Relaxed structures from a DFT study of vanadium (V, which isn't a vacancy) on Si's site next to interstitial H in SiC (P63mc); 4H polytype

They can include metastable forms, forms that only their symmetry keeps from distorting, and reference structures, such as a clean host or a free molecule. Many lattices were held, and may come from another functional. Learned potentials proposed many of the starting structures, and made any amorphous part.

A supercell with the defect (48 C, 1 H, 47 Si and 1 V atoms, charge +2), relaxed in r2SCAN:
97
Lattice="9.2337 5.3311 0 -9.2337 5.3311 0 0 5.3311 10.0772" pbc="T T T"
Si -1.568 2.643 0.01
Si -6.123 5.317 0.012
Si -3.07 5.326 0.002
Si 6.148 5.326 0.001
Si 0.005 5.369 0.012
Si 3.074 5.37 0.012
Si -4.587 7.975 0.009
Si -1.54 7.997 0.006
Si 1.539 8.007 0.003
Si 4.616 7.997 0.007
Si -0.033 10.648 0.011
H 1.545 2.684 0.964
C -1.536 2.665 1.885
C -6.16 5.334 1.893
C -3.078 5.329 1.886
C 0.001 5.329 1.894
C 3.077 5.329 1.894
C 6.156 5.329 1.885
C -4.62 7.996 1.885
C -1.538 7.994 1.895
C 1.539 7.997 1.895
C 4.616 7.995 1.895
C 0.004 10.665 1.893
C 1.539 2.667 2.053
Si -0.021 1.768 2.548
Si -4.612 4.44 2.518
Si -1.543 4.441 2.518
Si 4.622 4.441 2.517
Si -6.133 7.099 2.55
Si -3.076 7.103 2.516
Si 0.002 7.113 2.523
Si 3.077 7.113 2.522
Si 6.156 7.104 2.516
Si -1.543 9.771 2.517
Si 1.54 9.769 2.523
Si 1.54 4.466 2.553
C -1.542 4.439 4.408
C 1.54 4.45 4.433
C -6.148 7.109 4.428
C -3.082 7.105 4.407
C 0.003 7.109 4.436
C 3.078 7.109 4.435
C 6.162 7.104 4.406
C -4.611 9.77 4.408
C -1.537 9.774 4.41
C 1.54 9.772 4.438
C 4.618 9.773 4.41
C -0.005 12.441 4.428
Si -3.078 5.331 5.031
Si -0.011 5.321 5.025
Si 3.09 5.321 5.025
Si -7.694 7.998 5.042
Si -4.612 7.998 5.038
Si -1.553 7.998 5.015
Si 1.54 7.996 5.022
Si 4.633 7.997 5.016
Si 7.691 7.998 5.038
Si -3.076 10.663 5.031
Si -0.008 10.673 5.025
Si 3.088 10.672 5.025
C -0.026 5.311 6.91
C -4.615 7.998 6.925
C -1.568 7.987 6.905
C 4.648 7.987 6.905
C -6.13 10.642 6.911
C -3.076 10.662 6.923
C -0.006 10.691 6.912
C 3.084 10.691 6.911
C 6.154 10.662 6.923
C -1.541 13.329 6.924
C 1.539 13.329 6.93
C 1.539 7.995 7.062
Si 1.538 6.08 7.488
Si -0.122 8.954 7.49
Si 3.201 8.955 7.491
Si -1.552 6.215 7.554
Si -6.149 8.867 7.562
Si -3.098 8.892 7.559
Si 6.175 8.892 7.559
Si -4.605 11.546 7.554
Si -1.553 11.567 7.559
Si 1.538 11.563 7.558
Si 4.63 11.568 7.559
Si -0.008 14.198 7.561
V 1.541 7.995 9.122
C 1.539 6.126 9.405
C -1.545 6.217 9.447
C -0.076 8.929 9.409
C 3.157 8.933 9.406
C -4.612 11.548 9.447
C -6.152 8.883 9.455
C -3.081 8.884 9.452
C 6.161 8.884 9.451
C -1.538 11.555 9.451
C 1.539 11.559 9.451
C 4.616 11.558 9.452
C -0.006 14.214 9.454

A supercell with the defect (48 C, 1 H, 47 Si and 1 V atoms, charge +2), relaxed in HSE06:
97
Lattice="9.2337 5.3311 0 -9.2337 5.3311 0 0 5.3311 10.0772" pbc="T T T"
Si -1.567 2.642 0.009
Si -6.122 5.319 0.012
Si -3.069 5.326 0.002
Si 6.147 5.326 0.001
Si 9.199 5.318 0.012
Si 0.006 5.369 0.013
Si 3.072 5.37 0.012
Si -4.588 7.973 0.009
Si -1.54 7.997 0.006
Si 1.539 8.008 0.004
Si 4.616 7.997 0.007
H 1.543 2.687 0.967
C -1.535 2.665 1.885
C -6.16 5.334 1.894
C -3.078 5.329 1.886
C 0.002 5.329 1.895
C 3.076 5.329 1.894
C 6.156 5.329 1.885
C -4.621 7.996 1.885
C -1.538 7.994 1.895
C 1.539 7.997 1.896
C 4.616 7.995 1.895
C 0.004 10.665 1.894
C 1.539 2.668 2.056
Si -4.612 4.44 2.518
Si -1.543 4.441 2.518
Si 4.622 4.441 2.517
Si -3.077 7.104 2.516
Si 0.002 7.112 2.523
Si 3.077 7.113 2.523
Si 6.156 7.104 2.516
Si -1.542 9.771 2.517
Si 1.54 9.77 2.524
Si -0.02 1.768 2.55
Si 1.54 4.466 2.556
Si -6.133 7.099 2.551
C -1.542 4.439 4.408
C 1.54 4.451 4.436
C -6.148 7.109 4.429
C -3.082 7.104 4.406
C 0.003 7.108 4.436
C 3.078 7.108 4.436
C 6.162 7.103 4.406
C -4.611 9.77 4.408
C -1.537 9.773 4.41
C 1.54 9.771 4.439
C 4.618 9.773 4.41
C -0.005 12.441 4.429
Si -3.078 5.331 5.031
Si -0.011 5.321 5.025
Si 3.091 5.321 5.025
Si -7.694 7.998 5.042
Si -4.612 7.998 5.038
Si -1.554 7.997 5.015
Si 1.54 7.996 5.022
Si 4.634 7.997 5.015
Si 7.691 7.997 5.038
Si -3.076 10.662 5.03
Si -0.008 10.673 5.025
Si 3.088 10.672 5.025
C -0.027 5.311 6.91
C -4.615 7.998 6.926
C -1.569 7.986 6.905
C 4.648 7.987 6.905
C -6.129 10.642 6.911
C -3.075 10.662 6.923
C -0.005 10.691 6.911
C 3.083 10.692 6.911
C 6.153 10.662 6.923
C -1.541 13.329 6.925
C 1.539 13.33 6.931
C 1.539 7.994 7.064
Si 1.538 6.079 7.485
Si -0.122 8.954 7.487
Si 3.201 8.955 7.486
Si -1.552 6.215 7.554
Si -6.149 8.867 7.562
Si -3.097 8.892 7.558
Si 6.174 8.892 7.559
Si -4.605 11.546 7.554
Si -1.553 11.567 7.559
Si 1.538 11.564 7.558
Si 4.63 11.567 7.559
Si -0.008 14.199 7.561
V 1.541 7.995 9.111
C 1.539 6.139 9.404
C -1.546 6.216 9.447
C -0.065 8.923 9.407
C 3.146 8.926 9.405
C -4.611 11.548 9.446
C -6.152 8.885 9.455
C -3.079 8.883 9.452
C 6.159 8.884 9.451
C -1.537 11.554 9.451
C 1.539 11.561 9.451
C 4.615 11.556 9.451
C -0.005 14.217 9.454

A supercell with the defect (48 C, 1 H, 47 Si and 1 V atoms, charge +2), relaxed in PBEsol:
97
Lattice="9.2337 5.3311 0 -9.2337 5.3311 0 0 5.3311 10.0772" pbc="T T T"
Si -1.566 2.642 0.009
Si -6.123 5.318 0.012
Si -3.069 5.326 0.002
Si 6.148 5.326 0.001
Si 0.005 5.368 0.013
Si 3.074 5.37 0.013
Si -4.588 7.974 0.008
Si -1.54 7.997 0.007
Si 1.539 8.008 0.005
Si 4.615 7.997 0.008
Si -0.033 10.648 0.012
H 1.546 2.7 0.943
C -1.536 2.666 1.885
C -6.161 5.333 1.895
C -3.079 5.329 1.886
C 0.001 5.329 1.896
C 3.077 5.329 1.895
C 6.157 5.329 1.886
C -4.62 7.997 1.885
C -1.538 7.994 1.896
C 1.539 7.996 1.896
C 4.615 7.994 1.896
C 0.005 10.664 1.894
C 1.539 2.668 2.047
Si -0.02 1.769 2.546
Si -4.612 4.44 2.518
Si -1.543 4.441 2.518
Si 4.622 4.441 2.518
Si -6.134 7.099 2.548
Si -3.077 7.103 2.516
Si 0.002 7.112 2.525
Si 3.077 7.113 2.524
Si 6.156 7.104 2.516
Si -1.542 9.771 2.517
Si 1.54 9.768 2.526
Si 1.54 4.466 2.554
C -1.543 4.439 4.408
C 1.54 4.45 4.435
C -6.149 7.11 4.428
C -3.083 7.105 4.406
C 0.003 7.108 4.437
C 3.078 7.108 4.436
C 6.163 7.104 4.406
C -4.61 9.77 4.408
C -1.536 9.774 4.41
C 1.54 9.771 4.44
C 4.617 9.773 4.41
C -0.004 12.442 4.427
Si -3.079 5.331 5.031
Si -0.011 5.321 5.025
Si 3.091 5.322 5.025
Si -7.694 7.999 5.042
Si -4.612 7.998 5.038
Si -1.553 7.997 5.015
Si 1.54 7.996 5.03
Si 4.634 7.997 5.015
Si 7.692 7.998 5.038
Si -3.075 10.663 5.031
Si -0.007 10.673 5.025
Si 3.087 10.673 5.025
C -0.029 5.311 6.91
C -4.615 7.998 6.925
C -1.57 7.984 6.905
C 4.649 7.985 6.905
C -6.127 10.642 6.911
C -3.074 10.661 6.923
C -0.005 10.693 6.912
C 3.082 10.694 6.911
C 6.152 10.661 6.923
C -1.541 13.328 6.924
C 1.539 13.33 6.931
C 1.539 7.994 7.057
Si 1.538 6.079 7.487
Si -0.121 8.953 7.489
Si 3.201 8.954 7.49
Si -1.553 6.214 7.555
Si -6.15 8.867 7.563
Si -3.097 8.892 7.559
Si 6.174 8.892 7.559
Si -4.604 11.545 7.555
Si -1.553 11.567 7.559
Si 1.538 11.564 7.559
Si 4.63 11.567 7.56
Si -0.008 14.198 7.562
V 1.541 7.993 9.106
C 1.539 6.132 9.407
C -1.546 6.216 9.448
C -0.069 8.925 9.411
C 3.15 8.929 9.409
C -4.612 11.547 9.447
C -6.152 8.883 9.456
C -3.08 8.883 9.452
C 6.16 8.884 9.451
C -1.538 11.554 9.452
C 1.539 11.56 9.452
C 4.616 11.557 9.452
C -0.006 14.214 9.455

A supercell with the defect (48 C, 1 H, 47 Si and 1 V atoms, charge +2), relaxed in RPBE:
97
Lattice="9.2337 5.3311 0 -9.2337 5.3311 0 0 5.3311 10.0772" pbc="T T T"
Si -1.569 2.643 0.009
Si -6.123 5.315 0.012
Si -3.07 5.326 0.002
Si 6.148 5.326 0.001
Si 0.004 5.369 0.013
Si 3.075 5.371 0.013
Si -4.586 7.975 0.008
Si -1.54 7.997 0.007
Si 1.539 8.007 0.004
Si 4.616 7.997 0.008
Si -0.034 10.646 0.012
H 1.546 2.697 0.953
C -1.536 2.666 1.885
C -6.16 5.333 1.895
C -3.079 5.329 1.886
C 0.001 5.329 1.896
C 3.077 5.329 1.895
C 6.157 5.329 1.886
C -4.62 7.997 1.885
C -1.538 7.994 1.896
C 1.539 7.996 1.896
C 4.615 7.994 1.896
C 0.005 10.664 1.894
C 1.539 2.668 2.047
Si -0.021 1.768 2.547
Si -4.612 4.44 2.518
Si -1.543 4.441 2.518
Si 4.622 4.441 2.518
Si -6.133 7.099 2.549
Si -3.077 7.103 2.516
Si 0.002 7.112 2.525
Si 3.077 7.113 2.524
Si 6.156 7.104 2.516
Si -1.542 9.771 2.518
Si 1.54 9.768 2.526
Si 1.54 4.467 2.555
C -1.543 4.439 4.408
C 1.54 4.45 4.435
C -6.149 7.11 4.428
C -3.083 7.104 4.406
C 0.003 7.108 4.436
C 3.077 7.108 4.436
C 6.163 7.103 4.405
C -4.61 9.77 4.408
C -1.536 9.774 4.41
C 1.54 9.771 4.439
C 4.617 9.773 4.41
C -0.004 12.442 4.427
Si -3.079 5.331 5.031
Si -0.011 5.322 5.024
Si 3.091 5.322 5.025
Si -7.694 7.998 5.042
Si -4.612 7.998 5.038
Si -1.553 7.997 5.014
Si 1.54 7.996 5.029
Si 4.634 7.997 5.015
Si 7.692 7.998 5.037
Si -3.076 10.663 5.031
Si -0.007 10.673 5.024
Si 3.087 10.672 5.024
C -0.029 5.31 6.91
C -4.615 7.998 6.925
C -1.571 7.984 6.905
C 4.65 7.985 6.904
C -6.127 10.642 6.911
C -3.075 10.661 6.923
C -0.005 10.694 6.911
C 3.082 10.694 6.911
C 6.152 10.661 6.923
C -1.541 13.329 6.924
C 1.539 13.33 6.931
C 1.539 7.994 7.052
Si 1.538 6.079 7.486
Si -0.121 8.953 7.488
Si 3.201 8.955 7.489
Si -1.553 6.214 7.555
Si -6.149 8.867 7.563
Si -3.097 8.892 7.559
Si 6.174 8.892 7.559
Si -4.604 11.545 7.555
Si -1.553 11.567 7.559
Si 1.538 11.564 7.559
Si 4.63 11.567 7.56
Si -0.008 14.198 7.562
V 1.541 7.994 9.118
C 1.539 6.123 9.408
C -1.545 6.216 9.447
C -0.078 8.93 9.412
C 3.159 8.934 9.409
C -4.612 11.548 9.447
C -6.152 8.881 9.456
C -3.082 8.884 9.452
C 6.162 8.884 9.451
C -1.539 11.555 9.451
C 1.539 11.559 9.452
C 4.617 11.558 9.451
C -0.006 14.213 9.455
